Relaxed structures from a DFT study of the Σ9 (110)/(-7-78)[1-10] asymmetric tilt grain boundary in bcc Mo

They can include metastable forms and reference structures, such as a clean host or a free molecule. Learned potentials proposed many of the starting structures, and made any amorphous part.

One form of the boundary (Mo119), relaxed in r2SCAN:
119
Lattice="4.4559 0 0 2.2279 14.1785 0.014 2.2279 4.7435 30.017" pbc="T T T"
Mo 0 0 0
Mo 4.456 9.492 0.007
Mo 2.228 11.036 0.017
Mo 4.456 1.563 2.217
Mo 2.228 3.136 2.217
Mo 4.456 4.715 2.215
Mo 2.228 6.297 2.204
Mo 4.456 7.88 2.216
Mo 2.228 9.465 2.229
Mo 4.456 11.038 2.237
Mo 2.228 12.605 2.262
Mo 4.456 14.173 2.253
Mo 2.228 1.581 4.437
Mo 4.456 3.163 4.43
Mo 2.228 4.692 4.439
Mo 4.456 6.29 4.415
Mo 2.228 7.893 4.414
Mo 4.456 9.456 4.442
Mo 2.228 11.051 4.497
Mo 4.456 12.62 4.537
Mo 6.684 14.148 4.477
Mo 4.456 1.539 6.448
Mo 2.228 6.331 6.514
Mo 4.456 11.026 6.543
Mo 4.456 7.772 6.588
Mo 4.456 4.674 6.712
Mo 2.228 9.495 6.683
Mo 2.228 3.106 6.829
Mo 4.456 14.161 6.885
Mo 6.684 12.83 7.612
Mo 4.456 9.216 8.544
Mo 2.228 5.122 8.641
Mo 6.684 15.488 8.844
Mo 4.456 11.78 8.993
Mo 2.228 7.811 9.119
Mo 4.456 3.907 9.39
Mo 4.456 14.294 9.631
Mo 2.228 10.501 9.937
Mo 4.456 6.582 10.123
Mo 2.228 2.703 10.404
Mo 6.684 13.048 10.65
Mo 4.456 9.213 11.014
Mo 2.228 5.357 11.191
Mo 6.684 15.68 11.419
Mo 4.456 11.883 11.671
Mo 2.228 7.986 11.892
Mo 4.456 4.124 12.146
Mo 4.456 14.461 12.408
Mo 6.684 10.628 12.668
Mo 4.456 6.752 12.898
Mo 2.228 2.907 13.148
Mo 6.684 13.243 13.406
Mo 4.456 9.39 13.639
Mo 2.228 5.532 13.865
Mo 6.684 15.862 14.136
Mo 4.456 12.018 14.401
Mo 2.228 8.161 14.636
Mo 4.456 4.305 14.883
Mo 4.456 14.647 15.129
Mo 6.684 10.791 15.376
Mo 4.456 6.933 15.612
Mo 2.228 3.09 15.876
Mo 6.684 13.42 16.148
Mo 4.456 9.562 16.373
Mo 2.228 5.708 16.606
Mo 6.684 16.045 16.864
Mo 4.456 12.2 17.114
Mo 2.228 8.323 17.344
Mo 4.456 4.491 17.604
Mo 4.456 14.827 17.866
Mo 6.684 10.966 18.12
Mo 4.456 7.069 18.341
Mo 2.228 3.272 18.593
Mo 6.684 13.595 18.821
Mo 4.456 9.739 18.999
Mo 2.228 5.904 19.362
Mo 6.684 16.248 19.608
Mo 4.456 12.37 19.889
Mo 6.684 8.451 20.075
Mo 4.456 4.657 20.381
Mo 4.456 15.044 20.622
Mo 6.684 11.14 20.893
Mo 4.456 7.172 21.019
Mo 2.228 3.464 21.168
Mo 6.684 13.829 21.371
Mo 4.456 9.736 21.468
Mo 2.228 6.122 22.4
Mo 4.456 4.79 23.128
Mo 6.684 15.846 23.183
Mo 6.684 9.457 23.329
Mo 4.456 14.278 23.3
Mo 4.456 11.18 23.424
Mo 4.456 7.926 23.469
Mo 6.684 12.621 23.498
Mo 4.456 17.413 23.564
Mo 2.228 4.803 25.535
Mo 4.456 6.332 25.475
Mo 6.684 7.901 25.516
Mo 4.456 9.495 25.57
Mo 6.684 11.059 25.599
Mo 4.456 12.662 25.597
Mo 6.684 14.26 25.573
Mo 4.456 15.789 25.582
Mo 6.684 17.371 25.576
Mo 4.456 4.778 27.759
Mo 6.684 6.347 27.75
Mo 4.456 7.913 27.775
Mo 6.684 9.486 27.783
Mo 4.456 11.071 27.796
Mo 6.684 12.655 27.808
Mo 4.456 14.237 27.797
Mo 6.684 15.816 27.795
Mo 4.456 17.388 27.795
Mo 4.456 6.347 30.011
Mo 6.684 7.915 29.995
Mo 4.456 9.46 30.005
Mo 6.684 11.075 30.012
Mo 4.456 12.621 30.017
Mo 6.684 17.348 30.019

One form of the boundary (Mo230), relaxed in r2SCAN:
230
Lattice="8.9117 0 -0.0011 2.2279 14.1785 -0.0006 -4.4536 -3.224 28.9608" pbc="T T T"
Mo 1.114 2.37 0.023
Mo 5.57 2.364 0.015
Mo 3.337 3.946 0.023
Mo 7.803 3.946 0.022
Mo 1.114 5.51 -0.002
Mo 5.57 5.511 0
Mo 3.344 7.09 0
Mo 7.792 7.088 0
Mo 5.566 8.667 -0.001
Mo 10.022 8.667 0.002
Mo 3.336 13.389 0.009
Mo 7.797 13.389 0.009
Mo 1.114 0.797 2.23
Mo 5.57 0.781 2.224
Mo 3.34 2.363 2.235
Mo 7.799 2.365 2.235
Mo 5.571 3.929 2.228
Mo 3.328 5.526 2.236
Mo 7.811 5.526 2.236
Mo 1.115 7.087 2.23
Mo 5.569 7.085 2.231
Mo 3.342 8.653 2.218
Mo 7.798 8.653 2.218
Mo 5.57 10.237 2.209
Mo 10.026 10.238 2.214
Mo 3.342 11.811 2.208
Mo 7.798 11.812 2.209
Mo 5.568 13.378 2.209
Mo 10.028 13.375 2.208
Mo 1.113 3.933 2.266
Mo 3.329 0.812 4.308
Mo 7.811 0.812 4.309
Mo 3.39 3.883 4.424
Mo 7.748 3.883 4.426
Mo 5.569 5.557 4.38
Mo 1.116 8.658 4.431
Mo 5.568 8.672 4.444
Mo 3.341 10.275 4.369
Mo 7.798 10.271 4.367
Mo 5.569 11.777 4.436
Mo 10.026 11.778 4.433
Mo 1.113 5.52 4.48
Mo 3.322 7.02 4.512
Mo 7.817 7.02 4.511
Mo 3.342 13.393 4.478
Mo 7.799 13.375 4.48
Mo 5.569 2.35 4.587
Mo 1.115 2.418 4.731
Mo 3.348 -0.562 6.353
Mo 7.791 -0.562 6.353
Mo 3.322 8.761 6.373
Mo 7.819 8.758 6.37
Mo 5.568 4.422 6.563
Mo 3.403 2.127 6.714
Mo 7.736 2.126 6.716
Mo 2.51 4.56 6.715
Mo 8.625 4.559 6.715
Mo 3.341 11.574 6.815
Mo 7.798 11.558 6.817
Mo 1.114 7.335 6.921
Mo 5.571 7.483 6.957
Mo 1.112 0.025 7.527
Mo 5.571 -0.023 7.596
Mo 1.116 10.275 7.63
Mo 5.569 10.291 7.618
Mo 3.405 6.452 8.113
Mo 7.736 6.451 8.115
Mo 1.113 2.528 8.182
Mo 5.569 2.497 8.252
Mo 1.111 12.743 8.703
Mo 5.571 12.746 8.704
Mo 3.344 9.024 8.855
Mo 7.794 9.022 8.854
Mo 1.114 5.156 9.039
Mo 5.57 5.158 9.084
Mo 3.337 1.234 9.301
Mo 7.801 1.234 9.303
Mo 3.341 11.605 9.533
Mo 7.798 11.591 9.544
Mo 1.115 7.785 9.763
Mo 5.57 7.805 9.778
Mo 3.334 3.885 9.911
Mo 7.804 3.883 9.911
Mo 1.114 0.065 10.288
Mo 5.569 0.06 10.309
Mo 1.114 10.362 10.53
Mo 5.568 10.37 10.532
Mo 3.338 6.521 10.792
Mo 7.802 6.521 10.793
Mo 1.113 2.688 10.984
Mo 5.57 2.679 11.014
Mo -1.113 -1.187 11.307
Mo 3.341 -1.183 11.309
Mo 7.797 9.149 11.518
Mo 3.342 9.152 11.515
Mo 1.115 5.305 11.734
Mo 5.57 5.31 11.731
Mo -1.11 1.467 11.986
Mo 3.337 1.466 11.986
Mo 3.341 11.775 12.271
Mo 7.797 11.774 12.273
Mo 1.114 7.925 12.506
Mo 5.569 7.921 12.511
Mo 3.34 4.077 12.721
Mo 7.799 4.077 12.721
Mo 1.113 0.235 12.991
Mo 5.571 0.231 12.997
Mo 1.113 10.536 13.254
Mo 5.57 10.538 13.257
Mo 3.343 6.699 13.491
Mo 7.796 6.698 13.491
Mo 1.113 2.865 13.713
Mo 5.569 2.869 13.715
Mo -1.115 -0.99 13.99
Mo 3.342 -0.991 13.994
Mo 3.342 9.317 14.242
Mo 7.796 9.315 14.243
Mo 1.113 5.48 14.476
Mo 5.569 5.474 14.484
Mo -1.114 1.638 14.718
Mo 3.34 1.637 14.718
Mo 3.341 11.945 14.966
Mo 7.797 11.943 14.97
Mo 1.114 8.084 15.245
Mo 5.57 8.089 15.247
Mo -1.114 4.256 15.469
Mo 3.34 4.255 15.469
Mo 1.113 0.415 15.703
Mo 5.569 0.418 15.706
Mo 1.112 10.723 15.963
Mo 5.569 10.719 15.969
Mo -1.117 6.877 16.239
Mo 3.343 6.877 16.239
Mo 1.113 3.033 16.45
Mo 5.568 3.029 16.454
Mo -1.115 -0.82 16.687
Mo 3.341 -0.821 16.689
Mo 3.345 9.487 16.974
Mo 7.793 9.487 16.974
Mo 1.113 5.644 17.23
Mo 5.568 5.649 17.226
Mo -1.115 1.805 17.443
Mo 3.341 1.801 17.445
Mo 3.342 12.137 17.651
Mo 7.795 12.141 17.653
Mo 1.112 8.275 17.946
Mo 5.569 8.265 17.976
Mo -1.12 4.433 18.167
Mo 3.345 4.433 18.168
Mo 1.114 0.583 18.428
Mo 5.568 0.592 18.43
Mo 1.113 10.894 18.651
Mo 5.569 10.889 18.672
Mo -1.122 7.07 19.049
Mo 3.348 7.069 19.049
Mo 1.113 3.148 19.182
Mo 5.567 3.168 19.197
Mo 3.342 -0.651 19.427
Mo -1.116 -0.638 19.416
Mo -1.118 9.72 19.658
Mo 3.345 9.72 19.659
Mo 1.113 5.795 19.876
Mo 5.569 5.797 19.921
Mo -1.112 1.932 20.106
Mo 3.338 1.929 20.106
Mo 1.112 -1.792 20.256
Mo 5.572 -1.789 20.257
Mo 1.113 8.457 20.708
Mo -1.054 4.503 20.845
Mo 3.277 4.502 20.848
Mo 5.569 8.426 20.779
Mo 1.113 0.663 21.342
Mo 5.567 0.679 21.33
Mo 5.57 10.929 21.433
Mo 1.112 10.977 21.364
Mo 1.111 3.471 22.003
Mo 5.569 3.619 22.039
Mo -1.115 -0.604 22.144
Mo 3.341 -0.62 22.145
Mo -1.942 6.395 22.245
Mo 4.173 6.394 22.246
Mo -1.053 8.828 22.245
Mo 3.279 8.827 22.247
Mo 1.114 6.532 22.397
Mo -1.136 2.196 22.59
Mo 3.361 2.193 22.587
Mo -1.109 11.516 22.607
Mo 3.334 11.516 22.607
Mo 5.567 8.536 24.229
Mo -1.135 3.934 24.449
Mo 3.36 3.933 24.448
Mo 1.113 8.604 24.373
Mo -1.116 -2.421 24.48
Mo 3.341 -2.439 24.482
Mo -3.344 -0.824 24.527
Mo 1.114 -0.823 24.524
Mo 1.114 2.282 24.516
Mo 5.566 2.295 24.529
Mo 5.57 5.434 24.48
Mo -1.066 7.071 24.534
Mo 3.292 7.071 24.536
Mo -1.115 0.682 24.593
Mo 3.341 0.678 24.591
Mo 1.113 5.397 24.58
Mo -1.128 10.142 24.651
Mo 3.353 10.142 24.652
Mo -3.343 0.716 26.747
Mo -1.116 2.3 26.743
Mo 3.341 2.301 26.743
Mo 1.113 3.869 26.729
Mo 5.568 3.867 26.73
Mo -1.128 5.428 26.724
Mo 3.354 5.428 26.724
Mo 1.111 7.024 26.732
Mo 5.569 7.021 26.695
Mo -1.117 8.589 26.725
Mo 3.342 8.59 26.725
Mo 1.112 10.173 26.736
Mo 5.569 10.157 26.73
Mo -3.346 -2.421 26.752
Mo 1.114 -2.424 26.751
Mo -1.115 -0.858 26.751
Mo 3.341 -0.857 26.753
Mo 1.113 0.716 26.751
Mo -1.12 7.008 28.938
Mo 3.345 7.007 28.937
Mo 1.112 8.589 28.945
Mo 5.568 8.584 28.937
Mo -1.114 -2.435 28.951
Mo 3.346 -2.435 28.952

One form of the boundary (Mo117), relaxed in r2SCAN:
117
Lattice="4.4559 0 0 2.2279 14.1785 0.0005 2.2279 5.1859 29.5729" pbc="T T T"
Mo 0 0 0
Mo 2.228 1.559 0.027
Mo 4.456 3.122 0.045
Mo 2.228 4.697 0.032
Mo 4.456 6.295 0.012
Mo 4.456 4.699 2.241
Mo 2.228 6.284 2.19
Mo 4.456 7.88 2.176
Mo 2.228 9.478 2.172
Mo 4.456 11.058 2.184
Mo 2.228 12.629 2.239
Mo 4.456 1.562 2.304
Mo 2.228 3.115 2.301
Mo 4.456 14.188 2.281
Mo 2.228 7.903 4.339
Mo 2.228 4.687 4.429
Mo 4.456 6.281 4.37
Mo 4.456 9.468 4.36
Mo 2.228 11.067 4.409
Mo 4.456 12.634 4.478
Mo 2.228 1.585 4.605
Mo 4.456 3.113 4.589
Mo 6.684 14.196 4.58
Mo 2.228 6.372 6.432
Mo 4.456 7.817 6.531
Mo 4.456 11.046 6.501
Mo 4.456 4.746 6.64
Mo 2.228 9.461 6.554
Mo 4.456 14.158 6.764
Mo 2.228 3.117 6.896
Mo 6.684 12.637 6.9
Mo 4.456 1.565 6.982
Mo 4.456 9.357 8.423
Mo 2.228 5.27 8.564
Mo 4.456 12.053 8.859
Mo 2.228 7.977 8.997
Mo 4.456 4.015 9.18
Mo 4.456 14.573 9.364
Mo 2.228 10.744 9.669
Mo 4.456 6.741 9.951
Mo 2.228 2.846 10.174
Mo 6.684 13.338 10.365
Mo 4.456 9.432 10.853
Mo 2.228 5.538 11.046
Mo 6.684 15.875 11.12
Mo 4.456 12.097 11.455
Mo 2.228 8.19 11.707
Mo 4.456 4.299 11.944
Mo 4.456 14.671 12.158
Mo 6.684 10.872 12.427
Mo 4.456 6.943 12.705
Mo 2.228 3.091 12.915
Mo 6.684 13.474 13.157
Mo 4.456 9.598 13.433
Mo 2.228 5.728 13.682
Mo 6.684 16.073 13.908
Mo 4.456 12.236 14.165
Mo 2.228 8.365 14.427
Mo 4.456 4.5 14.672
Mo 4.456 14.866 14.9
Mo 6.684 11.001 15.146
Mo 4.456 7.129 15.408
Mo 2.228 3.293 15.665
Mo 6.684 13.638 15.89
Mo 4.456 9.767 16.14
Mo 2.228 5.892 16.415
Mo 6.684 16.275 16.658
Mo 4.456 12.423 16.868
Mo 2.228 8.493 17.146
Mo 4.456 4.695 17.415
Mo 4.456 15.066 17.629
Mo 6.684 11.176 17.866
Mo 4.456 7.269 18.118
Mo 2.228 3.49 18.453
Mo 6.684 13.828 18.527
Mo 4.456 9.933 18.72
Mo 2.228 6.027 19.207
Mo 6.684 16.52 19.399
Mo 4.456 12.624 19.622
Mo 6.684 8.621 19.903
Mo 4.456 4.793 20.209
Mo 4.456 15.35 20.393
Mo 6.684 11.389 20.575
Mo 4.456 7.313 20.714
Mo 6.684 14.096 21.009
Mo 4.456 10.008 21.15
Mo 4.456 17.801 22.591
Mo 2.228 6.728 22.672
Mo 6.684 16.249 22.677
Mo 4.456 5.208 22.809
Mo 4.456 14.619 22.932
Mo 6.684 9.905 23.018
Mo 4.456 11.549 23.041
Mo 4.456 8.319 23.071
Mo 6.684 12.994 23.141
Mo 2.228 5.17 24.993
Mo 4.456 16.253 24.984
Mo 6.684 17.781 24.968
Mo 4.456 6.732 25.095
Mo 6.684 14.678 25.144
Mo 6.684 8.298 25.164
Mo 4.456 9.898 25.212
Mo 6.684 11.463 25.234
Mo 4.456 13.084 25.202
Mo 4.456 5.178 27.292
Mo 6.684 6.736 27.334
Mo 4.456 14.667 27.331
Mo 6.684 16.25 27.272
Mo 4.456 17.804 27.269
Mo 4.456 8.308 27.388
Mo 6.684 9.888 27.401
Mo 4.456 11.486 27.396
Mo 6.684 13.081 27.383
Mo 6.684 14.669 29.541
Mo 4.456 16.243 29.527
Mo 6.684 17.806 29.545
Mo 4.456 13.07 29.561
